Relaxed crystal structures

ZrAl (Fm-3m), no spin, relaxed in r2SCAN:
{"group": "Fm-3m", "cell": {"a": 5.566}, "sites": [["Zr", "4a", 0, 0, 0], ["Al", "4b", 0.5, 0.5, 0.5]]}
